Relaxed structures: Sr3Hf on amorphous HfO2

The learned potential PET-MAD made the oxide and the electrode by melting and quenching. DFT then relaxed the atoms toward forces of 0.1 eV/Å.

A periodic stack of oxide and electrode (Hf48O84Sr19), relaxed in r2SCAN:
151
Lattice="10.5 0 0 0 10.5 0 0 0 25.599" pbc="T T T"
O 4.446 9.334 0.009
Hf 0.677 3.899 0.07
O 5.309 3.787 0.152
O 9.271 7.473 0.226
O 7.45 5.564 0.326
O 7.113 9.178 0.329
Hf 1.056 0.272 0.423
O 9.373 0.006 0.604
Hf 0.872 7.007 0.589
Hf 4.296 5.6 0.698
Hf 7.664 3.661 1.025
O 2.934 7.19 0.978
Hf 3.688 2.647 1.079
Hf 7.377 7.377 1.141
O 5.295 1.151 1.178
O 1.722 3.045 1.694
O 9.518 3.063 1.74
O 0.365 5.333 1.709
O 2.376 9.81 1.781
O 5.446 7.039 1.904
Hf 4.019 8.711 1.891
O 4.063 4.447 2.309
O 0.571 0.663 2.394
O 0.301 8.022 2.397
Hf 9.06 0.879 2.519
O 7.372 2.231 2.592
O 7.075 4.769 2.786
O 3.843 2.004 2.935
O 7.99 7.397 3.024
O 7.495 10.272 3.163
Hf 5.694 1.114 3.279
Hf 0.547 3.595 3.255
O 4.812 9.836 3.317
Hf 1.232 9.489 3.512
O 3.095 8.156 3.71
Hf 9.828 6.797 3.821
O 1.945 4.962 4.02
Hf 6.178 6.178 4.072
O 9.571 2.245 4.159
Hf 3.651 3.577 4.235
O 9.595 4.835 4.214
Hf 7.839 3.552 4.333
O 9.782 10.146 4.293
O 5.783 2.923 4.495
O 1.82 2.556 4.642
O 4.41 5.541 4.818
Hf 2.602 6.635 4.931
O 0.853 7.682 4.866
Hf 7.739 9.128 4.892
O 6 7.995 4.957
O 2.266 10.204 5.189
Hf 4.3 9.448 5.296
O 6.172 0.073 5.373
O 7.14 5.149 5.424
O 8.823 7.454 5.401
Hf 9.426 1.058 5.905
O 7.789 2.312 6.047
Hf 2.442 1.495 6.231
Hf 5.544 1.801 6.263
O 3.872 3.075 6.374
O 3.509 7.851 6.352
O 8.488 10.004 6.54
O 4.119 0.392 7.019
O 0.563 1.127 7.028
Sr 8.795 5.718 7.219
Sr 1.135 8.594 7.287
Sr 4.134 5.546 7.671
Sr 4.339 10.324 9.383
Sr 0.077 1.135 9.822
Hf 1.007 6.052 9.983
Hf 9.516 7.926 10.113
Hf 1.584 8.639 11.076
Sr 3.102 3.356 11.415
Sr 8.443 4.908 11.53
Sr 4.861 7.142 11.52
Sr 6.392 1.305 12.631
Hf 2.685 10.408 12.863
Sr 9.41 8.97 13.474
Sr 1.649 6.297 13.76
Sr 10.479 2.356 14.172
Hf 3.481 1.814 14.752
Sr 5.426 8.975 15.102
Sr 5.871 4.518 15.247
Sr 1.868 9.681 16.623
Hf 4.678 1.537 17.222
Sr 8.846 6.54 17.238
Sr 2.278 4.134 17.622
Sr 9.193 2.156 18.401
O 0.619 0.398 18.616
O 1.452 7.889 18.657
O 3.667 2.355 18.816
Sr 6.207 8.891 19.026
O 3.243 5.616 19.242
O 8.817 7.878 19.275
Hf 0.041 9.093 19.365
O 1.011 3.064 19.496
Hf 2.055 1.355 19.811
O 7.502 1.179 19.858
Hf 5.082 5.619 19.93
Hf 5.415 1.811 20.075
O 5.972 3.848 20.104
O 9.141 3.976 20.116
O 4.095 8.067 20.27
Hf 2.283 7.031 20.357
O 1.81 9.804 20.689
O 0.321 7.701 20.936
O 6.928 6.156 21.043
O 5.672 10.407 20.989
O 9.544 9.908 21.114
O 3.659 1.354 21.295
Hf 8.784 7.351 21.271
Hf 0.325 3.686 21.361
Hf 7.652 4.065 21.417
O 1.586 5.282 21.44
Hf 3.837 9.681 21.504
Hf 7.621 0.147 21.574
O 7.257 8.598 21.628
O 1.248 1.847 21.698
O 4.318 5.927 21.809
O 6.614 2.31 22.085
O 9.166 5.479 22.231
O 9.164 2.7 22.404
Hf 0.708 9.274 22.442
O 2.317 7.703 22.499
Hf 5.859 6.989 22.788
O 4.809 8.694 23.015
Hf 2.708 1.896 23.204
O 3.885 3.621 23.167
O 9.681 7.981 23.166
O 2.527 10.191 23.174
O 6.854 4.779 23.298
Hf 2.611 5.405 23.301
O 1.363 3.628 23.5
O 10.164 0.027 23.727
O 7.609 0.117 23.7
Hf 5.709 3.146 23.769
O 4.811 1.281 23.883
O 7.396 7.387 24.056
Hf 9.052 1.827 24.157
Hf 8.815 5.845 24.225
O 4.519 6.456 24.371
Hf 3.143 8.245 24.356
O 0.357 5.758 24.641
Hf 8.823 9.146 24.637
O 9.082 3.893 24.943
O 1.224 8.867 25.123
Hf 5.879 0.193 25.153
O 0.216 1.976 25.216
O 7.226 2.153 25.155
O 2.641 1.472 25.321
O 2.72 4.599 25.484

A periodic stack of oxide and electrode (Hf48O84Sr19), relaxed in r2SCAN:
151
Lattice="10.5 0 0 0 10.5 0 0 0 25.8925" pbc="T T T"
Hf 3.197 4.606 0.01
Hf 6.272 1.683 0.141
Hf 8.818 8.993 0.247
O 2.366 0.12 0.354
Hf 8.452 4.153 0.483
Hf 5.862 6.671 0.502
O 7.507 0.153 0.9
O 4.843 0.284 0.919
O 10.008 7.554 1.103
O 7.167 8.164 1.287
O 1.668 5.237 1.376
O 1.941 8.136 1.366
O 0.803 1.809 1.499
O 5.891 3.027 1.576
O 3.162 3.025 1.693
O 7.391 5.433 1.7
O 4.452 5.469 1.671
O 4.657 8.195 1.685
O 9.662 9.949 1.993
Hf 2.953 0.89 2.139
Hf 8.932 1.352 2.074
O 9.598 3.572 2.08
Hf 6.131 9.741 2.232
Hf 1.167 3.599 2.536
Hf 3.172 6.896 2.464
Hf 0.302 8.442 2.787
Hf 4.756 3.879 2.934
O 7.248 0.999 3.147
O 1.69 10.045 3.057
O 4.359 0.039 3.355
Hf 7.747 5.868 3.679
O 1.509 7.004 3.709
O 9.113 7.364 3.707
O 2.059 1.952 3.779
O 2.915 4.667 3.955
O 5.774 5.363 3.968
O 4.19 7.688 4.183
O 6.506 9.29 4.224
O 9.604 1.256 4.255
O 0.575 4.067 4.457
O 4.614 2.804 4.655
Hf 1.049 0.328 4.801
O 0.028 9.134 4.847
O 8.548 4.609 4.884
Hf 7.459 0.418 5.07
Hf 4.518 9.564 5.129
Hf 9.552 2.99 5.397
Hf 1.477 5.797 5.364
Hf 2.609 3.013 5.497
O 7.264 6.879 5.53
Hf 5.109 6.528 5.626
Hf 9.027 7.987 5.669
O 7.613 2.326 5.829
O 2.686 10.093 5.837
O 5.65 0.599 6.06
O 0.908 1.9 6.147
Hf 5.701 2.794 6.345
O 3.131 6.451 6.321
O 0.022 6.806 6.331
O 8.451 9.78 6.381
O 5.588 4.783 6.7
O 5.084 8.284 6.738
O 1.797 4.326 6.795
O 3.759 2.562 7.095
Sr 1.846 8.337 7.469
Sr 7.949 5.333 7.568
Sr 3.72 4.852 8.421
Sr 4.323 0.752 8.539
Sr 0.679 2.752 8.461
Sr 8.338 10.131 8.821
Hf 5.328 8.064 8.894
Hf 7.512 7.151 10.622
Hf 3.044 8.823 10.611
Sr 7.006 3.379 11.109
Sr 0.822 6.125 11.425
Hf 4.749 6.656 11.482
Hf 5.802 9.363 11.524
Sr 2.968 1.601 12.124
Sr 10.017 9.781 12.683
Hf 3.557 8.591 13.296
Sr 7.035 7.029 14.109
Sr 3.566 4.811 14.522
Sr 9.76 3.608 14.571
Sr 6.373 0.794 14.692
Sr 2.34 0.653 16.166
Sr 8.764 7.283 17.944
Sr 9.281 1.37 18.218
Sr 5.802 3.904 18.237
O 2.399 0.376 18.53
Sr 1.161 4.256 18.478
O 3.362 3.424 19.2
O 0.235 7.686 19.264
O 3.428 8.21 19.405
O 5.055 0.023 19.582
O 7.869 0.141 19.556
O 6.907 7.791 19.639
Hf 1.702 9.191 19.568
O 7.559 2.903 19.651
Hf 3.565 1.474 19.914
O 10.388 2.674 20.055
O 10.486 10.388 20.097
O 8.93 5.486 20.167
Hf 5.131 8.705 20.218
O 5.314 5.427 20.35
Hf 6.505 1.312 20.588
O 1.823 5.408 20.638
Hf 3.583 4.495 20.908
Hf 7.068 6.288 21.001
Hf 0.258 6.659 21.046
Hf 8.748 9.593 21.008
O 2.395 0.019 21.074
Hf 8.795 3.591 21.084
Hf 0.674 1.338 21.468
O 2.46 2.603 21.538
O 1.403 8.208 21.594
O 8.981 7.671 21.746
O 6.806 9.84 21.679
O 4.756 1.328 21.804
O 7.612 2.182 22.124
O 4.379 8.665 22.089
O 9.524 0.295 22.402
O 7.509 4.781 22.376
O 10.134 2.808 22.613
O 6.547 7.234 22.621
O 4.367 3.974 22.674
O 10.165 5.536 22.681
Hf 2.619 9.331 22.835
Hf 3.638 1.935 23.302
O 1.711 0.731 23.417
Hf 6.032 9.22 23.496
Hf 8.603 1.515 23.844
Hf 6.045 4.315 23.835
Hf 8.64 6.763 23.754
Hf 0.439 4.19 24.014
O 4.102 10.281 24.057
O 6.888 0.536 24.262
O 7.861 8.554 24.374
O 1.928 5.466 24.518
O 2.14 8.333 24.536
O 4.899 2.641 24.721
O 2.104 2.957 24.757
O 7.4 3.137 24.797
O 7.299 5.771 24.986
O 5.265 8.112 25.044
O 9.939 2.747 25.113
O 4.87 5.332 25.071
O 9.749 0.192 25.172
O 9.874 5.345 25.291
Hf 0.945 1.257 25.41
Hf 1.03 6.944 25.701
Hf 3.601 8.967 25.874
